Relaxed structures: BaNb on amorphous ZrO2

The learned potential PET-MAD made the oxide and the electrode by melting and quenching. DFT then relaxed the atoms toward forces of 0.1 eV/Å.

A periodic stack of oxide and electrode (Ba15Nb15O84Zr42), relaxed in r2SCAN:
156
Lattice="10.5 0 0 0 10.5 0 0 0 25.7603" pbc="T T T"
Zr 3.358 2.526 0.037
Zr 3.437 9.513 0.017
O 9.88 5.776 0.177
Zr 10.218 9.533 0.248
Zr 1.353 5.906 0.394
Zr 10.192 2.479 0.491
O 8.573 8.42 0.632
Zr 6.982 1.22 0.869
O 5.372 2.971 0.999
O 5.065 8.547 0.955
O 3.275 0.721 1.139
O 8.095 2.901 1.203
O 0.614 7.966 1.215
O 0.396 0.685 1.431
O 5.082 5.954 1.39
O 0.613 3.988 1.485
Zr 6.736 4.588 1.518
O 2.79 8.953 2.122
O 2.928 2.921 2.163
O 7.81 10.34 2.219
O 2.327 6.099 2.251
O 7.937 6.061 2.339
Zr 4.191 7.456 2.539
O 5.84 1.127 2.624
Zr 7.703 8.278 2.633
Zr 1.971 0.694 2.832
Zr 4.715 2.696 3.204
Zr 1.173 7.765 3.185
Zr 1.582 4.179 3.269
O 6.15 4.138 3.469
O 5.819 7.919 3.589
O 9.654 8.013 3.598
O 0.884 2.341 3.899
O 1.043 9.783 3.938
Zr 7.142 0.474 4.121
O 0.521 5.791 4.099
Zr 8.9 5.99 4.09
O 3.544 1.06 4.176
O 3.034 7.581 4.314
O 3.342 4.059 4.446
O 8.886 3.901 4.507
O 8.98 0.866 4.677
O 5.89 2.123 5.092
Zr 6.814 8.036 5.503
Zr 10.046 9.553 5.456
Zr 10.002 2.463 5.591
Zr 6.973 3.919 5.609
O 7.562 5.959 5.706
O 6.065 10.059 5.678
Zr 4.392 0.706 5.956
Zr 3.03 7.887 6.249
O 0.899 8.15 6.21
Zr 3.29 4.117 6.408
O 1.091 3.499 6.546
O 8.555 8.597 6.486
O 5.014 7.617 6.588
O 10.498 0.655 6.667
O 5.306 4.415 6.713
O 8.354 3.081 6.894
O 3.216 9.865 6.884
O 3.667 2.223 7.069
O 2.759 5.982 7.11
Ba 0.117 5.897 7.403
Ba 1.679 1.431 8.33
Ba 5.291 6.189 8.637
Ba 8.537 9.313 8.977
Ba 7.998 3.079 9.578
Ba 2.567 8.739 10.09
Nb 10.046 6.534 11.599
Nb 6.486 9.549 11.664
Nb 2.052 5.956 11.941
Nb 7.425 6.975 11.86
Nb 9.22 9.308 12.323
Ba 0.412 2.516 12.527
Nb 4.749 7.65 12.533
Ba 4.635 4.096 12.697
Nb 1.212 8.304 13.159
Nb 8.599 4.941 13.265
Ba 3.647 0.339 13.643
Nb 6.715 8.929 14.139
Ba 7.556 1.627 14.271
Nb 0.938 5.477 14.267
Nb 6.342 6.375 14.417
Nb 3.232 7.118 14.438
Nb 9.094 7.228 14.364
Nb 9.925 9.765 14.63
Nb 0.938 7.651 15.918
Ba 8.213 4.992 17.005
Ba 3.539 4.786 17.111
Ba 1.097 1.6 17.188
Ba 4.824 8.839 17.562
Ba 8.879 9.168 17.857
O 0.765 7.906 18.185
O 2.26 0.138 18.889
O 5.375 0.533 18.921
O 8.686 6.641 19.111
O 7.329 3.724 19.165
O 5.199 5.958 19.273
O 8.416 1.194 19.399
O 3.716 2.766 19.377
Zr 0.271 6.198 19.394
O 0.616 2.545 19.549
O 2.203 5.261 19.453
O 6.878 8.913 19.531
Zr 1.443 8.933 19.873
Zr 9.151 3.014 19.956
O 3.546 8.731 19.951
Zr 3.774 0.594 20.092
Zr 5.551 3.899 20.112
O 9.996 9.588 20.247
Zr 6.863 0.367 20.254
Zr 7.067 6.975 20.31
Zr 2.148 3.454 20.526
Zr 3.58 6.698 20.545
O 10.294 4.77 20.844
O 5.84 2.151 21.151
O 3.877 4.529 21.409
O 6.711 5.113 21.377
O 5.369 7.501 21.521
O 2.83 1.517 21.702
O 5.068 10.372 21.761
O 7.939 7.938 21.874
O 8.984 2.841 21.959
Zr 9.586 9.214 22.089
O 1.519 9.454 22.127
O 7.674 10.484 22.282
O 2.917 6.735 22.445
O 1.565 3.575 22.55
Zr 6.062 8.819 22.761
Zr 10.184 4.428 22.865
O 10.177 0.548 23.081
Zr 5.166 1.56 23.136
Zr 1.716 0.837 23.34
O 8.612 5.631 23.319
Zr 6.727 4.842 23.36
Zr 3.024 4.852 23.417
Zr 1.606 7.867 23.44
O 6.802 2.909 23.543
Zr 8.42 1.537 23.587
O 4.915 5.635 23.803
O 4.117 3.101 23.883
O 1.054 5.786 23.902
O 9.966 8.346 24.13
O 4.494 8.707 24.12
O 3.61 0.709 24.36
O 9.582 3.132 24.428
O 6.806 7.743 24.35
O 6.389 0.747 24.658
O 1.546 9.655 24.811
Zr 8.646 6.914 24.999
O 1.415 2.037 25.053
Zr 5.163 6.975 25.299
O 6.987 5.493 25.423
O 2.832 7.276 25.35
O 8.897 0.783 25.522
O 2.726 4.485 25.481

A periodic stack of oxide and electrode (Ba15Nb15O84Zr42), relaxed in r2SCAN:
156
Lattice="10.5 0 0 0 10.5 0 0 0 25.9669" pbc="T T T"
O 2.933 8.658 0.005
Zr 6.81 5.423 0.279
Zr 2.046 3.18 0.4
O 5.749 9.571 0.486
Zr 7.107 0.833 0.587
O 0.467 4.519 0.579
O 3.013 1.277 0.695
Zr 9.287 3.221 0.899
O 2.942 6.392 1.197
Zr 9.176 8.669 1.249
O 0.195 7.115 1.308
O 0.338 2.086 1.568
O 8.499 5.013 1.774
Zr 2.05 8.31 1.806
O 0.421 9.605 1.902
O 7.749 2.515 2.008
O 5.814 4.906 2.039
O 3.377 3.42 2.132
O 5.67 1.056 2.179
O 8.447 10.461 2.275
O 3.247 9.776 2.618
Zr 3.778 1.38 2.674
Zr 3.71 5.431 2.784
O 8.449 7.537 2.794
Zr 10.215 5.883 2.89
Zr 10.464 0.732 3.072
O 1.381 4.818 3.229
Zr 7.24 4.174 3.345
O 2.515 7.343 3.561
O 5.099 6.798 3.723
O 6.071 9.335 3.695
O 1.8 1.713 3.768
Zr 7.116 0.619 3.89
O 9.272 4.459 4.144
O 6.176 2.705 4.217
O 9.014 1.556 4.293
Zr 4.189 8.644 4.295
Zr 7.19 7.772 4.445
O 10.469 6.958 4.609
O 4.195 0.709 4.687
O 0.573 10.072 4.72
O 3.371 4.982 4.8
Zr 1.674 3.6 4.891
O 7.08 5.591 4.918
O 8.22 9.482 4.907
Zr 2.237 0.562 5.595
Zr 2.042 6.86 5.658
O 2.838 9.043 5.792
Zr 9.256 5.434 5.936
Zr 4.971 5.974 5.863
Zr 9.944 8.818 5.948
Zr 5.127 2.31 5.96
O 3.082 2.591 6.032
O 5.618 7.958 5.998
O 6.979 1.151 6.058
O 0.597 2.074 6.094
O 0.837 4.968 6.178
Zr 9.126 1.786 6.328
O 8.48 7.31 6.298
O 8.688 3.729 6.869
O 5.295 4.057 6.904
O 0.824 7.911 7.071
O 3.356 6.304 7.172
O 9.438 10.408 7.177
Ba 6.946 9.654 7.797
Ba 2.728 4.016 8.344
Ba 3.36 8.541 8.356
Ba 7.091 3.631 8.926
Ba 0.429 10.457 9.304
Nb 8.892 1.55 11.507
Nb 3.875 1.856 11.595
Nb 1.023 2.614 11.621
Ba 6.57 6.792 11.78
Nb 3.997 9.732 11.846
Nb 6.533 0.025 11.882
Ba 0.385 6.741 11.98
Nb 6.508 2.956 12.31
Nb 2.522 4.151 12.506
Nb 1.619 10.471 12.622
Nb 9.024 9.781 12.687
Nb 9.347 3.39 13.269
Nb 4.391 0.535 13.996
Nb 4.423 3.171 14.033
Nb 7.17 1.233 14.157
Nb 9.836 1.112 14.268
Nb 1.948 1.935 14.268
Ba 3.967 6.978 14.4
Ba 7.449 4.405 15.585
Ba 7.56 8.805 15.915
Ba 1.263 4.61 16.438
Ba 1.447 9.172 16.445
Ba 4.517 1.56 17.345
Ba 9.093 1.488 17.983
O 7.631 9.188 18.666
O 0.515 5.196 18.963
O 4.287 10.014 18.96
Ba 5.529 5.883 19.181
O 1.248 8.47 19.444
Zr 9.477 8.73 19.442
O 5.462 2.836 19.548
O 8.413 3.391 19.613
O 3.176 4.775 19.664
Zr 1.961 6.457 19.77
Zr 6.031 9.615 19.891
O 8.992 6.801 20.048
O 9.536 0.127 20.124
Zr 9.625 4.792 20.357
Zr 2.743 9.683 20.385
O 3.526 7.593 20.603
Zr 3.803 3.163 20.655
O 2.696 1.331 20.804
O 6.299 7.812 20.826
O 6.849 0.605 20.967
Zr 6.878 3.187 21.094
O 5.246 4.522 21.527
O 7.832 5.029 21.532
O 1.128 6.257 21.589
O 4.583 9.76 21.576
O 10.424 3.725 21.938
O 9.499 8.693 21.939
Zr 8.791 0.217 22.01
Zr 8.099 7.037 22.02
O 1.595 9.814 22.084
O 5.236 2.324 22.338
Zr 4.652 7.737 22.418
O 8.024 2.248 22.524
O 2.799 3.338 22.52
Zr 1.848 1.307 22.772
Zr 5.629 0.448 22.981
O 10.291 1.059 23.032
Zr 1.304 4.713 23.077
Zr 0.742 8.038 23.149
O 9.594 6.439 23.269
O 6.584 7.196 23.312
O 7.352 9.867 23.263
O 4.186 5.918 23.392
O 2.834 7.95 23.407
Zr 4.666 3.981 23.622
O 3.398 0.733 23.845
Zr 9.495 2.952 23.814
O 4.986 9.123 24.033
O 1.095 2.735 24.438
O 1.433 6.193 24.473
O 6.106 4.164 24.905
O 10.481 8.316 24.901
O 5.756 1.126 24.973
Zr 6.743 8.474 24.987
Zr 3.383 6.724 25.145
O 3.25 4.303 25.181
O 8.692 4.463 25.203
Zr 10.039 6.096 25.312
O 8.619 1.896 25.499
Zr 4.055 10.335 25.619
O 5.438 6.839 25.753
O 8.173 9.719 25.809
O 8.117 7.09 25.923

A periodic stack of oxide and electrode (Ba15Nb15O84Zr42), relaxed in r2SCAN:
156
Lattice="10.5 0 0 0 10.5 0 0 0 25.6484" pbc="T T T"
Zr 3.488 3.759 0.211
O 5.218 5.011 0.183
O 8.966 3.396 0.398
O 1.138 8.021 0.43
Zr 6.89 9.106 0.382
O 8.169 0.232 0.942
O 8.945 8.355 0.909
O 0.292 0.936 0.973
O 2.677 10.22 1.225
O 5.479 0.003 1.479
O 1.298 3.247 1.613
O 7.455 5.506 1.615
O 3.788 2.267 1.673
O 10.326 5.675 1.674
O 6.955 2.66 1.803
O 3.268 5.129 1.762
Zr 5.09 6.29 1.813
O 3.965 7.947 1.87
O 6.558 8.055 2.209
Zr 1.977 1.397 2.264
Zr 1.75 8.557 2.266
Zr 8.731 3.875 2.516
Zr 8.594 7.067 2.52
Zr 9.539 10.394 2.524
Zr 5.445 1.856 2.907
Zr 1.491 4.895 2.914
O 10.204 8.276 3.247
Zr 4.942 9.297 3.221
O 9.551 1.878 3.337
O 1.103 10.307 3.314
O 1.798 6.809 3.373
O 3.761 0.503 3.565
O 5.276 5.991 3.752
O 6.369 0.399 3.883
O 10.36 4.197 4.044
O 7.551 3.878 4.182
O 1.913 2.144 4.279
O 3.216 8.671 4.285
O 8.741 9.944 4.406
O 4.992 2.907 4.563
O 8.046 7.109 4.6
O 2.497 4.835 4.83
O 5.809 8.762 5.093
Zr 2.317 10.444 5.084
Zr 10.406 2.354 5.202
Zr 8.951 5.316 5.18
Zr 5.953 6.755 5.392
Zr 2.416 6.923 5.352
Zr 9.995 8.576 5.398
Zr 7.204 10.151 5.641
Zr 3.16 3.114 5.798
O 0.034 6.532 5.827
O 0.338 0.455 5.851
Zr 6.595 3.288 5.895
O 1.466 8.695 6.055
O 9.017 3.411 6.293
O 4.161 6.697 6.326
O 6.963 5.302 6.422
O 3.221 1.019 6.522
O 6.859 1.393 6.584
O 1.316 3.031 6.742
O 8.611 9.007 6.809
O 4.777 3.471 7.063
Ba 0.253 4.735 8.274
Ba 1.163 0.735 8.36
Ba 4.982 1.145 8.476
Ba 4.839 5.438 8.687
Ba 8.424 8.525 9.187
Ba 8.039 1.984 11.064
Ba 5.407 8.353 11.794
Nb 3.349 0.881 12.014
Nb 0.51 1.103 11.965
Nb 1.966 3.15 11.965
Nb 5.117 3.144 12.043
Nb 3.431 5.213 12.221
Ba 1.172 8.249 12.457
Ba 8.898 5.433 12.58
Nb 5.982 0.874 13.786
Nb 10.412 2.919 14.15
Nb 9.073 1.058 14.189
Nb 5.443 5.062 14.229
Nb 1.748 0.916 14.315
Nb 3.986 2.642 14.344
Nb 3.777 6.892 14.27
Nb 7.12 3.129 14.35
Nb 2.15 4.706 14.496
Nb 3.927 10.081 14.457
Ba 7.163 8.342 15.451
Ba 1.386 8.12 16.869
Ba 9.226 4.562 17.134
Ba 6.266 1.283 17.465
Ba 1.841 1.949 17.697
Ba 5.165 5.819 17.745
O 0.719 6.099 18.559
O 1.546 9.959 18.856
O 4.002 1.125 19.033
O 3.315 4.203 19.066
O 3.218 7.556 19.13
O 6.234 3.601 19.22
O 9.334 8.48 19.26
O 10.368 1.679 19.484
Zr 3.51 9.611 19.613
Zr 2.392 5.806 19.769
O 9.148 4.478 19.991
Zr 9.91 6.583 20.058
Zr 10.439 10.009 20.086
Zr 4.428 2.761 20.231
Zr 7.299 8.246 20.28
O 5.339 9.32 20.444
O 5.997 6.444 20.476
Zr 7.184 4.669 20.612
Zr 10.248 2.964 21.001
O 0.895 4.913 21.106
O 0.734 8.161 21.059
O 8.378 9.932 21.105
O 5.308 1.385 21.475
O 2.76 2.697 21.531
O 8.542 6.912 21.532
O 2.801 10.091 21.499
O 3.34 5.752 21.595
O 8.449 2.556 21.721
O 5.484 3.998 21.686
O 0.141 0.694 21.862
Zr 5.138 6.554 22.291
O 6.501 8.296 22.402
Zr 5.105 9.908 22.498
Zr 8.548 0.702 22.673
O 3.885 8.15 22.805
Zr 1.757 8.348 22.81
Zr 2.006 1.206 22.869
Zr 2.102 4.571 22.873
O 0.694 2.953 23.087
Zr 5.408 2.585 23.215
O 6.766 5.779 23.164
O 3.97 0.87 23.502
O 6.736 0.927 23.519
Zr 8.223 7.512 23.483
O 1.773 6.466 23.617
O 3.822 3.948 23.796
O 10.307 7.976 23.853
O 1.495 9.98 23.995
O 7.082 3.403 24.17
O 8.282 9.449 24.214
O 9.414 1.304 24.462
O 9.086 5.832 24.53
O 5.303 9.565 24.735
O 1.467 4.507 25.044
O 2.34 1.945 25.057
Zr 7.237 5.152 25.178
O 6.872 7.261 25.168
O 5.237 2.177 25.341
Zr 0.342 2.629 25.34
Zr 0.388 6.35 25.262
Zr 10.204 9.668 25.337
Zr 4.073 0.456 25.595
Zr 7.487 1.948 25.597

A periodic stack of oxide and electrode (Ba15Nb15O84Zr42), relaxed in r2SCAN:
156
Lattice="10.5 0 0 0 10.5 0 0 0 26.0579" pbc="T T T"
O 5.861 3.644 0.037
Zr 10.438 7.062 0.031
Zr 3.22 9.184 0.013
Zr 7.532 5.019 0.136
Zr 7.01 8.418 0.101
O 2.052 5.646 0.166
O 7.788 10.29 0.156
O 8.399 2.937 0.253
Zr 6.707 1.681 0.383
Zr 4.108 5.551 0.535
O 10.229 1.103 1.052
O 8.284 7.022 1.149
O 3.678 7.563 1.202
O 0.418 3.536 1.28
O 2.451 10.439 1.341
O 10.28 8.896 1.408
O 5.138 1.224 1.683
O 3.298 3.9 1.742
O 6.008 8.814 1.918
O 0.267 6.4 2.014
O 5.394 5.781 2.124
Zr 9.22 2.731 2.239
O 7.905 4.397 2.176
O 7.574 1.491 2.29
Zr 1.482 4.808 2.421
Zr 0.806 10.469 2.467
Zr 3.776 2.182 2.834
Zr 9.399 7.652 3.034
Zr 4.589 7.597 3.11
Zr 6.454 10.434 3.105
Zr 6.566 4.937 3.549
O 2.84 6.258 3.547
O 8.281 9.371 3.452
O 2.062 1.31 3.609
O 9.972 1.304 3.657
O 10.247 3.933 3.712
O 5.07 3.483 3.93
O 7.901 6.504 4.102
O 0.328 9.132 4.077
O 4.846 0.915 4.243
O 2.325 3.754 4.303
O 5.722 8.89 4.421
O 10.452 6.654 4.707
O 5.345 6.249 4.778
Zr 0.723 2.452 4.912
Zr 1.906 7.753 4.884
O 7.354 0.864 5.024
O 7.498 3.878 5.101
Zr 9.1 10.377 5.114
Zr 3.673 5.007 5.248
Zr 9.269 5.088 5.336
Zr 5.927 2.317 5.591
Zr 4.329 9.813 5.678
Zr 6.859 7.525 5.879
O 10.425 1.005 6.196
O 10.437 3.803 6.33
O 2.557 6.266 6.287
O 2.539 9.052 6.279
O 8.354 8.969 6.429
O 4.714 3.797 6.559
O 4.92 0.959 6.828
O 8.31 6.183 6.792
O 5.428 8.645 6.942
Ba 10.188 7.756 7.768
Ba 10.01 2.31 8.426
Ba 6.793 4.788 8.393
Ba 3.794 7.331 8.35
Ba 6.772 10.24 8.546
Ba 3.735 2.392 8.582
Ba 1.345 10.226 11.444
Nb 6.344 2.106 11.523
Nb 8.143 10.139 11.808
Nb 9.007 2.176 11.918
Ba 9.005 6.111 11.915
Nb 3.59 2.739 12.117
Nb 5.754 4.559 12.148
Ba 2.646 6.464 12.117
Nb 5.182 10.386 12.059
Nb 6.085 8.238 12.338
Nb 0.934 3.092 13.386
Nb 9.936 0.788 13.894
Nb 7.83 3.367 13.946
Nb 7.187 0.649 14.046
Nb 5.885 5.925 14.011
Nb 5.268 2.389 14.329
Nb 3.592 4.302 14.3
Nb 2.43 1.699 14.537
Ba 8.588 8.173 15.099
Ba 4.022 8.816 15.118
Ba 1.074 4.903 16.785
Ba 9.59 1.312 17.195
Ba 5.85 5.082 17.381
Ba 5.109 1.217 17.738
O 7.555 1.51 18.977
O 0.401 2.69 19.339
O 0.021 9.846 19.396
O 7.392 4.988 19.544
O 5.25 6.743 19.455
O 2.89 0.973 19.718
O 0.507 6.198 19.691
O 5.527 10.062 19.73
O 5.353 3.011 19.764
O 2.771 8.028 19.934
O 2.772 4.491 20.182
Zr 7.458 10.361 20.182
Zr 0.689 8.18 20.296
Zr 7.5 3.101 20.35
Zr 0.654 1.014 20.476
Zr 0.549 4.371 20.591
Zr 3.66 6.285 20.61
Zr 6.92 6.565 20.614
O 7.939 8.352 20.656
Zr 3.76 9.813 20.723
Zr 3.693 2.654 20.791
O 9.112 1.256 21.107
O 9.132 4.16 21.246
O 1.73 9.73 21.582
O 1.633 2.181 21.812
O 5.354 6.024 21.913
O 4.173 0.888 22.039
O 10.432 8.049 22.116
O 6.792 2.792 22.178
O 4.548 8.725 22.325
O 7.088 10.296 22.264
O 2.693 6.673 22.378
O 0.758 4.802 22.51
O 8.084 6.513 22.45
O 3.877 3.462 22.619
Zr 8.392 8.57 22.828
Zr 8.425 1.437 23.148
Zr 9.269 5.068 23.269
Zr 1.779 8.394 23.343
O 9.445 10.2 23.477
Zr 5.259 10.387 23.628
Zr 2.536 1.659 23.678
O 9.489 3.063 23.689
Zr 5.073 7.027 23.697
Zr 5.561 3.384 23.867
Zr 2.162 5.256 24.033
O 6.577 8.446 23.954
O 7.255 4.636 24.144
O 3.043 10.062 24.059
O 0.649 6.635 24.155
O 6.729 1.452 24.35
O 4.259 5.113 24.494
O 4.364 1.759 24.569
O 1.78 3.367 24.598
O 3.34 7.526 24.607
O 0.956 0.974 24.762
O 8.947 8.17 24.989
O 1.139 8.782 25.311
O 9.448 5.272 25.413
Zr 10.443 2.618 25.468
Zr 9.873 10.162 25.549
O 5.136 9.646 25.569
O 5.973 6.575 25.673

A periodic stack of oxide and electrode (Ba15Nb15O84Zr42), relaxed in r2SCAN:
156
Lattice="10.5 0 0 0 10.5 0 0 0 26.0452" pbc="T T T"
Zr 5.19 0.796 0.136
Zr 2.348 2.776 0.141
Zr 10.025 0.929 0.191
O 3.808 4.395 0.352
Zr 10.248 5.849 0.645
Zr 7.647 3.237 0.654
O 4.179 7.003 0.812
Zr 2.266 8.712 0.816
O 1.457 6.887 0.92
O 1.294 4.322 1.188
O 6.479 9.875 1.157
O 3.691 1.759 1.317
O 6.891 7.384 1.356
O 3.885 9.742 1.541
O 1.046 1.715 1.59
O 9.105 4.559 1.739
Zr 2.941 5.593 1.736
O 6.313 1.943 1.763
O 8.873 1.925 1.825
O 6.494 4.591 1.8
O 9.182 9.849 1.809
O 9.566 7.068 2.189
Zr 5.233 8.207 2.216
Zr 7.609 0.402 2.626
O 1.439 9.443 2.664
Zr 2.707 0.749 2.785
Zr 7.808 6.154 2.77
Zr 0.042 3.079 2.936
O 3.954 4.595 3.19
O 3.362 7.309 3.191
Zr 5.775 3.449 3.422
Zr 9.958 8.806 3.422
O 5.919 6.827 3.712
O 6.041 9.537 3.711
O 0.994 4.611 3.824
O 4.239 1.99 3.899
O 1.687 2.03 4.053
O 7.602 4.605 4.162
O 6.763 1.672 4.275
O 8.82 10.367 4.335
O 8.307 7.656 4.364
O 3.425 10.149 4.442
O 0.572 7.291 4.509
O 9.504 2.533 4.609
Zr 4.178 5.948 4.779
Zr 2.365 8.351 4.807
Zr 5.188 0.505 5.078
O 0.69 9.625 5.202
O 5.284 4.129 5.345
Zr 6.54 8.118 5.366
Zr 0.329 1.091 5.506
Zr 3.104 2.865 5.549
Zr 0.986 5.605 5.51
O 4.461 7.763 5.778
Zr 8.145 1.298 5.882
O 2.874 4.828 6.127
Zr 7.776 4.797 6.139
O 6.664 10.005 6.268
O 9.659 5.405 6.517
O 4.259 1.568 6.564
O 1.415 2.494 6.611
O 6.893 6.552 6.651
Ba 9.625 8.346 6.931
O 7.75 3.027 7.112
O 9.629 0.649 7.195
Ba 3.951 6.42 8.288
Ba 10.327 2.864 8.608
Ba 5.699 1.819 8.653
Ba 0.984 8.842 10.901
Nb 1.907 2.314 11.821
Nb 3.986 3.776 11.858
Nb 3.734 6.62 12.043
Nb 9.739 1.151 12.069
Ba 7.5 4.33 12.068
Nb 1.654 5.247 12.367
Ba 4.746 0.285 12.739
Nb 0.005 3.267 13.563
Ba 7.081 7.993 13.662
Nb 1.337 0.556 13.982
Nb 10.322 6.726 13.981
Nb 2.155 7.817 13.996
Nb 8.673 1.124 14.096
Nb 5.248 3.532 14.304
Nb 10.116 9.325 14.319
Nb 2.763 2.904 14.352
Nb 3.874 5.715 14.42
Nb 1.299 5.033 15.14
Ba 8.032 4.267 16.032
Ba 3.898 0.215 16.89
Ba 0.075 1.734 17.068
Ba 5.485 7.106 17.645
Ba 1.244 7.315 17.611
Ba 3.543 3.717 17.978
O 2.077 1.727 18.576
Ba 8.335 9.738 18.792
O 4.515 0.127 19.428
O 3.585 7.717 19.379
O 7.352 1.477 19.566
O 2.029 5.212 19.635
O 5.133 5.206 19.663
O 10.054 1.023 19.803
O 10.458 7.074 19.798
O 7.165 7.268 19.764
O 8.908 4.37 19.926
Zr 7.056 5.168 20.331
Zr 1.553 1.409 20.419
O 1.762 9.78 20.509
Zr 8.814 2.397 20.749
Zr 0.298 5.134 20.736
Zr 3.573 6.022 20.718
Zr 3.874 9.225 20.707
Zr 5.676 1.336 20.755
O 3.723 2.225 20.853
O 0.336 3.034 21.128
O 6.767 3.329 21.262
Zr 0.448 8.299 21.292
O 8.947 9.108 21.281
O 6.051 9.826 21.252
Zr 7.048 8.082 21.596
O 2.112 7.114 21.839
O 4.896 7.586 21.818
O 3.179 4.666 22.116
O 7.303 6.044 22.142
O 8.202 1.338 22.434
O 10.22 6.465 22.403
O 1.869 1.63 22.645
O 5.433 1.696 22.746
O 3.452 9.741 22.669
Zr 3.638 2.777 22.871
O 8.853 3.897 22.943
O 0.431 9.234 23.128
Zr 9.053 10.109 23.231
Zr 1.711 5.734 23.433
Zr 6.945 2.996 23.469
O 7.98 8.288 23.499
Zr 0.189 3.008 23.767
O 5.138 3.992 23.788
Zr 8.671 5.953 23.756
Zr 4.411 8.272 23.843
Zr 1.897 0.046 24.038
O 10.383 0.945 24.016
O 3.653 6.34 24.175
O 2.118 3.763 24.278
O 0.024 5.188 24.66
O 6.07 7.149 24.686
O 3.493 1.401 24.84
O 2.815 8.791 24.922
O 5.562 9.647 24.894
O 7.284 4.622 25.006
Zr 5.149 5.426 25.218
O 8.551 10.146 25.23
O 6.553 2.018 25.282
O 9.267 2.734 25.442
O 8.873 6.951 25.556
Zr 7.338 8.537 25.651
O 1.088 10.1 25.987

A periodic stack of oxide and electrode (Ba15Nb15O84Zr42), relaxed in r2SCAN:
156
Lattice="10.5 0 0 0 10.5 0 0 0 25.3456" pbc="T T T"
O 0.33 8.207 0.172
Zr 4.027 2.929 0.26
O 0.461 5.138 0.412
Zr 8.251 1.806 0.459
Zr 4.266 10.04 0.513
Zr 7.461 8.448 0.595
O 7.765 3.867 0.89
O 2.153 2.982 0.976
O 2.439 0.314 1.169
O 10.096 2.512 1.177
O 6.207 6.933 1.201
Zr 10.187 6.605 1.347
O 7.733 10.403 1.27
O 5 1.406 1.354
O 4.945 4.419 1.415
O 3.309 8.361 1.375
O 0.224 10.386 1.838
O 5.466 9.429 2.217
O 8.728 8.257 2.33
O 7.928 1.828 2.598
Zr 1.284 1.863 2.57
Zr 1.859 9.146 2.555
Zr 4.782 7.482 2.806
Zr 9.05 3.583 2.872
O 9.084 5.686 2.851
O 0.813 7.362 3.038
Zr 8.988 10.391 3.004
Zr 6.008 0.755 3.141
Zr 4.508 4.332 3.317
O 3.264 5.936 3.326
O 3.114 2.792 3.534
O 0.472 3.604 3.475
O 1.956 0.305 3.885
O 5.772 5.877 3.917
O 3.193 8.401 3.931
O 5.879 2.828 3.987
Zr 9.366 7.313 4.182
O 7.429 10.38 4.385
O 10.058 9.267 4.454
O 4.625 0.395 4.614
O 8.629 3.612 4.871
Zr 2.115 6.66 4.923
Zr 3.312 1.84 5.326
O 0.032 6.131 5.351
Zr 0.346 3.919 5.616
O 7.99 7.732 5.614
Zr 6.062 6.985 5.715
Zr 3.892 9.131 5.702
Zr 0.753 10.445 5.672
O 1.243 2.048 5.807
Zr 6.801 3.158 5.766
O 2.214 4.797 5.789
O 1.751 8.525 6.034
O 3.955 7.008 6.092
O 4.646 2.846 6.404
O 6.512 5.013 6.467
Zr 7.782 9.879 6.567
O 2.914 0.24 6.686
O 5.748 9.008 6.714
O 7.289 1.464 6.8
O 9.761 10.367 7.048
O 9.98 3.883 7.352
Ba 8.726 6.008 7.829
Ba 3.959 4.986 7.857
Ba 5.123 1.129 8.381
Ba 9.272 1.943 8.73
Nb 6.059 8.198 8.839
Ba 1.834 9.109 8.832
Nb 7.981 9.186 9.72
Nb 5.954 4.251 10.976
Nb 4.667 6.87 11.141
Nb 5.659 9.612 11.16
Nb 7.234 6.883 11.33
Nb 6.918 1.606 11.716
Ba 0.3 6.239 11.691
Nb 4.343 1.712 11.752
Nb 3.534 4.233 11.867
Ba 0.94 2.16 12.454
Nb 7.761 4.184 12.768
Ba 9.249 9.613 13.038
Ba 2.986 9.093 13.423
Nb 5.195 5.811 13.482
Nb 6.322 8.25 13.554
Nb 5.741 0.65 13.829
Nb 5.389 3.291 13.885
Nb 7.971 6.232 14.112
Ba 1.988 5.542 15.361
Ba 8.56 2.398 15.819
Ba 2.777 1.639 16.582
Ba 5.846 5.079 17.097
Ba 5.761 8.945 17.105
Ba 10.172 8.328 17.216
O 1.669 6.398 17.94
O 1.273 3.097 18.296
O 9.459 6.278 18.745
O 7.873 8.507 18.697
Zr 0.398 4.902 18.832
O 5.942 3.107 18.894
O 0.439 10.388 18.916
O 8.486 1.355 19.01
O 3.916 8.527 19.043
O 3.524 1.327 19.07
O 3.999 5.047 19.126
Zr 0.01 1.921 19.348
O 5.983 10.386 19.346
Zr 2.942 6.755 19.498
Zr 7.771 3.278 19.581
Zr 4.154 3.112 19.916
Zr 7.841 10.152 19.879
Zr 8.394 7.034 20.221
Zr 4.191 10.245 20.181
O 9.864 3.689 20.424
O 1.512 5.473 20.453
O 7.472 5.128 20.596
O 1.84 8.134 20.728
O 9.308 8.787 20.796
Zr 0.595 9.722 20.807
O 6.631 7.566 21.203
O 10.11 1.024 21.302
O 2.473 3.097 21.28
O 2.417 0.017 21.536
O 4.725 1.552 21.469
O 5.023 4.036 21.62
O 7.756 2.544 21.662
O 3.768 6.482 21.771
O 7.369 10.348 21.88
Zr 5.891 5.818 22.01
O 4.583 9.165 22.015
O 9.276 6.393 22.099
Zr 9.053 4.27 22.294
Zr 2.255 5.029 22.328
Zr 2.726 8.366 22.626
Zr 2.834 1.679 22.689
Zr 8.838 0.946 22.922
Zr 5.953 2.595 22.878
Zr 6.393 8.804 22.916
O 0.427 4.502 23.034
O 0.49 9.226 23.007
O 7.273 4.665 23.242
O 1.592 6.806 23.29
Zr 10.008 7.532 23.635
O 5.973 6.841 23.722
O 9.328 2.822 23.856
O 2.713 3.665 23.883
O 8.262 8.704 23.898
O 1.298 1.432 23.967
O 4.338 1.5 24.092
O 7.13 1.473 24.107
O 2.851 9.531 24.281
O 5.334 3.921 24.37
O 9.512 0.426 24.746
Zr 0.718 3.388 24.822
O 5.844 9.295 24.809
Zr 0.927 10.205 25.065
Zr 6.646 5.259 25.335
O 8.583 6.636 25.307
